Relaxed surfaces of Sc5O2 (C2/m)

Miller indices refer to the conventional cell with roughly a = 10.6 Å, b = 3.2 Å, c = 7.8 Å, beta = 119.5°. A slab's termination, or an adsorbate's site, needn't be the most stable one. Unless it was free, the lattice is the bulk crystal's, which may come from another functional.

A (101) slab (10 O and 25 Sc atoms), relaxed in r2SCAN+rVV10:
35
Lattice="3.2926 0 0 0 16.617 0 0 0 23.6143" pbc="T T F"
O 1.646 1.681 7.364
O 1.646 11.622 7.41
Sc 0 0.186 7.518
Sc 0 6.633 7.527
Sc 0 3.107 7.625
Sc 0 13.208 7.56
Sc 0 10.225 7.67
Sc 1.646 1.564 9.647
O 0 6.603 9.633
Sc 1.646 8.143 9.582
Sc 1.646 14.909 9.639
Sc 1.646 5.127 9.664
Sc 1.646 11.886 9.671
O 0 13.444 9.683
Sc 0 9.895 11.624
O 1.646 1.657 11.817
Sc 0 3.222 11.822
Sc 0 6.845 11.792
O 1.646 8.409 11.797
Sc 0 13.342 11.807
Sc 0 0.172 11.991
Sc 1.646 4.939 13.95
O 0 13.239 13.932
Sc 1.646 14.797 13.944
Sc 1.646 1.923 14.032
O 0 3.464 13.981
Sc 1.646 8.503 13.968
Sc 1.646 11.775 13.975
Sc 0 16.459 15.944
Sc 0 6.96 15.989
Sc 0 3.433 16.088
Sc 0 9.881 16.097
Sc 0 13.475 16.054
O 1.646 8.385 16.25
O 1.646 15.062 16.205

A (203) slab (14 O and 35 Sc atoms), relaxed in r2SCAN+rVV10:
49
Lattice="3.2926 0 0 1.6463 21.6974 0 0 0 26.0917" pbc="T T F"
Sc 1.646 21.668 7.446
O 1.646 1.395 7.617
Sc 3.293 2.739 8.242
Sc 3.293 6.195 8.263
O 1.646 11.143 8.413
Sc 3.293 9.744 8.482
Sc 3.293 12.697 8.757
Sc 3.293 16.212 9.122
O 1.646 17.765 9.117
Sc 3.293 19.212 9.262
Sc 1.646 0.67 9.786
Sc 1.646 4.588 10.347
O 3.293 6.104 10.341
Sc 1.646 7.638 10.406
Sc 1.646 11.13 10.707
O 3.293 12.647 10.908
Sc 1.646 14.128 10.958
Sc 1.646 17.475 11.312
Sc 3.293 2.252 11.945
O 1.646 0.683 11.951
Sc 1.646 20.891 11.997
Sc 3.293 6.146 12.487
O 1.646 7.688 12.636
Sc 3.293 9.109 12.707
Sc 3.293 12.418 13.046
Sc 3.293 15.727 13.385
O 1.646 17.149 13.455
Sc 3.293 18.691 13.605
Sc 1.646 0.887 14.147
O 3.293 2.457 14.141
Sc 1.646 3.946 14.094
Sc 1.646 7.362 14.779
Sc 1.646 10.709 15.133
O 3.293 12.19 15.184
Sc 1.646 13.707 15.384
Sc 1.646 17.199 15.686
Sc 1.646 20.249 15.745
O 3.293 18.733 15.751
Sc 3.293 2.469 16.306
Sc 3.293 5.624 16.83
O 1.646 7.072 16.974
Sc 3.293 8.625 16.969
Sc 3.293 12.14 17.335
Sc 3.293 15.093 17.61
O 1.646 13.694 17.678
Sc 3.293 18.642 17.828
Sc 1.646 0.4 17.85
O 3.293 1.744 18.474
Sc 1.646 3.169 18.646

A (201) slab (8 O and 20 Sc atoms), relaxed in r2SCAN+rVV10 with the first 11 atoms held:
28
Lattice="3.2926 0 0 1.6463 11.8419 0 0 0 26.6696" pbc="T T F"
Sc 1.646 0.241 11.395
O 1.646 10.541 11.663
Sc 3.293 9.103 11.996
Sc 3.293 5.695 12.582
Sc 3.293 2.287 13.168
O 1.646 0.849 13.502
Sc 1.646 11.148 13.769
Sc 1.646 7.586 14.421
O 3.293 6.043 14.689
Sc 1.646 4.606 15.022
Sc 1.646 1.197 15.608
Sc 3.293 7.995 7.681
O 1.646 9.083 7.752
Sc 3.293 4.753 8.458
O 1.646 3.184 8.596
Sc 3.293 1.865 9.082
Sc 1.646 10.192 9.474
Sc 1.646 6.768 10.197
O 3.293 5.329 10.517
Sc 1.646 3.81 10.797
Sc 3.293 9.63 16.173
O 1.646 8.195 16.481
Sc 3.293 6.662 16.84
Sc 3.293 3.014 17.525
O 1.646 1.422 17.799
Sc 3.293 0.054 17.893
Sc 1.646 8.583 18.547
Sc 1.646 5.283 19.102

A (001) slab (4 O and 10 Sc atoms), relaxed in r2SCAN+rVV10:
14
Lattice="3.2926 0 0 -1.6463 5.4204 0 0 0 26.6725" pbc="T T F"
Sc 0 4.988 7.553
O 0 0.917 7.965
Sc 1.646 2.28 8.604
Sc 0 0.012 10.001
Sc 0 3.158 11.437
O 1.646 4.547 11.969
Sc 1.646 0.55 12.624
Sc 1.646 3.855 14.049
O 0 5.278 14.703
Sc 0 1.247 15.236
Sc 0 4.392 16.671
Sc 1.646 2.125 18.068
O 0 3.488 18.708
Sc 1.646 4.837 19.119

A (60-1) slab (28 O and 70 Sc atoms), relaxed in r2SCAN+rVV10:
98
Lattice="3.2926 0 0 0 42.6156 0 0 0 26.6713" pbc="T T F"
Sc 0 42.325 7.871
Sc 1.646 2.323 7.978
O 1.646 11.732 8.027
Sc 0 23.848 7.991
Sc 0 5.015 8.143
Sc 1.646 7.809 8.109
Sc 1.646 26.416 8.143
O 0 33.146 8.235
Sc 0 29.31 8.272
Sc 0 10.707 8.453
Sc 1.646 32.162 8.747
Sc 1.646 13.495 8.978
O 1.646 22.746 9.098
O 0 1.387 9.234
Sc 0 34.903 9.192
O 1.646 4.01 9.394
O 0 25.431 9.376
Sc 0 16.167 9.452
Sc 1.646 37.565 9.666
Sc 1.646 18.791 9.787
Sc 0 21.734 10.043
Sc 0 40.188 10.181
Sc 1.646 0.364 10.316
Sc 0 3.105 10.541
Sc 1.646 24.483 10.521
O 1.646 15.075 10.578
Sc 1.646 5.737 10.667
Sc 0 27.135 10.687
O 0 36.42 10.781
Sc 0 8.383 10.925
O 0 17.758 10.937
Sc 1.646 29.787 11.1
O 1.646 39.099 11.22
Sc 1.646 11.07 11.319
Sc 0 13.966 11.531
Sc 0 32.458 11.673
Sc 1.646 35.312 11.766
Sc 1.646 16.716 12.008
O 1.646 7.285 12.14
O 0 28.628 12.236
Sc 0 38.001 12.244
O 0 10.031 12.431
Sc 0 19.39 12.356
O 1.646 31.356 12.7
Sc 1.646 40.606 12.766
Sc 1.646 21.973 12.947
Sc 0 0.622 13.154
Sc 0 6.244 13.255
Sc 1.646 27.53 13.29
Sc 1.646 3.335 13.416
Sc 0 24.665 13.381
Sc 1.646 8.957 13.517
Sc 0 30.222 13.725
Sc 0 11.589 13.905
O 0 20.839 13.971
O 1.646 42.163 14.24
Sc 1.646 32.805 14.315
Sc 1.646 14.194 14.428
O 1.646 23.566 14.436
O 0 2.294 14.531
Sc 0 35.478 14.664
Sc 0 16.882 14.905
Sc 1.646 19.736 14.998
Sc 1.646 38.229 15.14
Sc 0 41.124 15.353
O 0 13.096 15.452
Sc 0 22.408 15.571
Sc 1.646 1.196 15.746
O 1.646 34.437 15.734
O 1.646 15.775 15.89
Sc 0 3.842 16.004
Sc 1.646 25.059 15.985
Sc 1.646 6.474 16.13
Sc 0 27.712 16.15
O 0 37.119 16.093
Sc 0 9.216 16.355
Sc 1.646 12.006 16.49
Sc 1.646 30.461 16.628
Sc 0 33.403 16.885
Sc 0 14.63 17.005
Sc 1.646 36.028 17.219
O 0 5.57 17.278
O 1.646 26.764 17.295
O 1.646 8.192 17.437
Sc 1.646 17.292 17.479
O 0 29.448 17.573
Sc 0 38.7 17.693
Sc 0 20.032 17.924
Sc 1.646 41.488 18.218
O 1.646 19.048 18.437
Sc 1.646 22.885 18.399
Sc 1.646 4.564 18.528
Sc 0 25.779 18.528
Sc 0 1.771 18.562
O 0 40.463 18.644
Sc 0 7.257 18.693
Sc 1.646 28.346 18.681
Sc 1.646 9.87 18.8

A (60-1) slab (14 O and 35 Sc atoms), relaxed in r2SCAN+rVV10:
49
Lattice="3.2926 0 0 1.6463 21.3078 0 0 0 26.4625" pbc="T T F"
Sc 1.646 19.721 7.589
Sc 1.646 0.994 7.784
Sc 3.293 3.68 8.223
O 3.293 12.797 8.498
Sc 1.646 6.281 8.629
Sc 3.293 8.889 8.841
O 1.646 15.594 8.929
Sc 1.646 11.803 8.97
Sc 3.293 14.591 9.392
O 3.293 5.242 9.802
Sc 1.646 17.356 9.867
O 1.646 7.939 10.044
Sc 3.293 19.955 10.242
Sc 3.293 1.342 10.581
Sc 1.646 4.214 10.822
Sc 3.293 6.945 11.157
Sc 1.646 9.613 11.42
O 1.646 18.884 11.429
O 1.646 0.297 11.711
Sc 3.293 12.235 11.948
Sc 1.646 14.919 12.377
Sc 3.293 17.832 12.462
Sc 1.646 20.542 12.811
O 1.646 11.085 13.006
Sc 1.646 1.816 13.231
O 3.293 13.854 13.457
Sc 3.293 4.398 13.651
Sc 1.646 7.107 14
Sc 3.293 10.021 14.086
Sc 1.646 12.704 14.514
O 1.646 3.334 14.751
O 3.293 6.055 15.034
Sc 3.293 15.326 15.043
Sc 1.646 17.994 15.306
Sc 3.293 20.725 15.64
Sc 3.293 2.29 15.881
Sc 1.646 4.984 16.22
O 3.293 17 16.418
Sc 3.293 7.584 16.596
O 1.646 19.697 16.66
Sc 1.646 10.348 17.071
O 3.293 9.345 17.533
Sc 3.293 13.137 17.492
Sc 1.646 16.05 17.621
Sc 3.293 18.658 17.834
O 1.646 12.142 17.965
Sc 1.646 21.26 18.239
Sc 1.646 2.638 18.679
Sc 3.293 5.218 18.873
